Relaxed crystal structures

Ba4PbBi3O12 (P2/m), relaxed in r2SCAN:
{"group": "P2/m", "cell": {"a": 6.174, "b": 6.134, "c": 8.652, "beta": 89.96}, "sites": [["Ba", "2m", 0.4942, 0, 0.7466], ["Ba", "2n", 0.0031, 0.5, 0.747], ["Bi", "1a", 0, 0, 0], ["Bi", "1c", 0, 0, 0.5], ["Bi", "1e", 0.5, 0.5, 0], ["Pb", "1h", 0.5, 0.5, 0.5], ["O", "2m", 0.0632, 0, 0.2472], ["O", "2n", 0.4368, 0.5, 0.2531], ["O", "4o", 0.2432, 0.2448, 0.9656], ["O", "4o", 0.2487, 0.2489, 0.5333]]}

Ba4PbBiO8 (Cmmm), relaxed in r2SCAN:
{"group": "Cmmm", "cell": {"a": 13.44, "b": 6.134, "c": 6.134}, "sites": [["Pb", "2a", 0, 0, 0], ["Bi", "2c", 0.5, 0, 0.5], ["Ba", "4g", 0.3535, 0, 0], ["Ba", "4h", 0.1457, 0, 0.5], ["O", "4g", 0.1648, 0, 0], ["O", "4h", 0.3355, 0, 0.5], ["O", "8n", 0, 0.2513, 0.2521]]}

PbBi3O8 (C2), relaxed in r2SCAN:
{"group": "C2", "cell": {"a": 12.301, "b": 5.253, "c": 5.553, "beta": 109.12}, "sites": [["Pb", "2a", 0, 0.24, 0], ["Bi", "2b", 0, 0.7103, 0.5], ["Bi", "4c", 0.2503, 0.2319, 0.7498], ["O", "4c", 0.1746, 0.0468, 0.3929], ["O", "4c", 0.1755, 0.9184, 0.8949], ["O", "4c", 0.0948, 0.3971, 0.731], ["O", "4c", 0.0957, 0.5663, 0.2361]]}

Ba2Pb2BiO8 (C2/m), relaxed in r2SCAN:
{"group": "C2/m", "cell": {"a": 12.665, "b": 6.895, "c": 5.794, "beta": 111.08}, "sites": [["Bi", "2c", 0, 0, 0.5], ["Pb", "4g", 0, 0.2626, 0], ["Ba", "4i", 0.7165, 0, 0.6656], ["O", "8j", 0.1009, 0.2145, 0.3918], ["O", "4i", 0.094, 0, 0.9051], ["O", "4i", 0.609, 0, 0.9759]]}

Ba4PbBiO8 (P2/m), relaxed in r2SCAN:
{"group": "P2/m", "cell": {"a": 6.527, "b": 3.646, "c": 10.699, "beta": 89.36}, "sites": [["Pb", "1a", 0, 0, 0], ["Bi", "1g", 0.5, 0, 0.5], ["Ba", "2n", 0.0707, 0.5, 0.3176], ["Ba", "2n", 0.5675, 0.5, 0.1753], ["O", "2n", 0.2081, 0.5, 0.0512], ["O", "2n", 0.7053, 0.5, 0.4495], ["O", "2m", 0.8711, 0, 0.1831], ["O", "2m", 0.3689, 0, 0.3102]]}

Ba4PbBi2O10 (I4/mmm), relaxed in r2SCAN:
{"group": "I4/mmm", "cell": {"a": 4.352, "c": 30.727}, "sites": [["Pb", "2a", 0, 0, 0], ["Bi", "4e", 0, 0, 0.1418], ["Ba", "4e", 0, 0, 0.4332], ["Ba", "4e", 0, 0, 0.2962], ["O", "4c", 0, 0.5, 0], ["O", "4e", 0, 0, 0.0699], ["O", "8g", 0, 0.5, 0.1409], ["O", "4e", 0, 0, 0.2132]]}

BaPbO3 (Pm-3m), relaxed in r2SCAN:
{"group": "Pm-3m", "cell": {"a": 4.292}, "sites": [["Ba", "1b", 0.5, 0.5, 0.5], ["Pb", "1a", 0, 0, 0], ["O", "3d", 0.5, 0, 0]]}

Ba3Pb5O12 (R3), relaxed in r2SCAN:
{"group": "R3", "cell": {"a": 6.074, "c": 29.423}, "sites": [["Pb", "3a", 0, 0, 0.012], ["Ba", "3a", 0, 0, 0.5026], ["Ba", "3a", 0, 0, 0.2517], ["Ba", "3a", 0, 0, 0.752], ["Pb", "3a", 0, 0, 0.1273], ["Pb", "3a", 0, 0, 0.8781], ["Pb", "3a", 0, 0, 0.3745], ["Pb", "3a", 0, 0, 0.6261], ["O", "9b", 0.5807, -0.0002, 0.0002], ["O", "9b", 0.5498, -0.0069, 0.4993], ["O", "9b", 0.4307, -0.0155, 0.2472], ["O", "9b", 0.441, -0.0121, 0.7472]]}

Ba4PbBiO8 (C2/m), relaxed in r2SCAN:
{"group": "C2/m", "cell": {"a": 13.381, "b": 6.111, "c": 6.2, "beta": 90.09}, "sites": [["Pb", "2a", 0, 0, 0], ["Bi", "2d", 0.5, 0, 0.5], ["Ba", "4i", 0.3532, 0, 0.9884], ["Ba", "4i", 0.1462, 0, 0.4863], ["O", "4i", 0.1642, 0, 0.0443], ["O", "4i", 0.336, 0, 0.543], ["O", "8j", 0.9867, 0.2513, 0.2524]]}

Ba4PbBi3O12 (P4/m), relaxed in r2SCAN:
{"group": "P4/m", "cell": {"a": 6.114, "c": 8.752}, "sites": [["Bi", "1a", 0, 0, 0], ["Bi", "1b", 0, 0, 0.5], ["Bi", "1c", 0.5, 0.5, 0], ["Pb", "1d", 0.5, 0.5, 0.5], ["Ba", "4i", 0, 0.5, 0.253], ["O", "2g", 0, 0, 0.2486], ["O", "2h", 0.5, 0.5, 0.2518], ["O", "4j", 0.2929, 0.1993, 0], ["O", "4k", 0.2046, 0.2936, 0.5]]}

Ba2PbBiO6 (Fm-3m), relaxed in r2SCAN:
{"group": "Fm-3m", "cell": {"a": 8.662}, "sites": [["Ba", "8c", 0.25, 0.25, 0.25], ["Pb", "4a", 0, 0, 0], ["Bi", "4b", 0.5, 0.5, 0.5], ["O", "24e", 0.2516, 0, 0]]}

Ba2PbBiO6 (R-3), relaxed in r2SCAN:
{"group": "R-3", "cell": {"a": 6.135, "c": 14.901}, "sites": [["Pb", "3a", 0, 0, 0], ["Bi", "3b", 0, 0, 0.5], ["Ba", "6c", 0, 0, 0.2502], ["O", "18f", 0.2164, 0.3362, 0.0837]]}
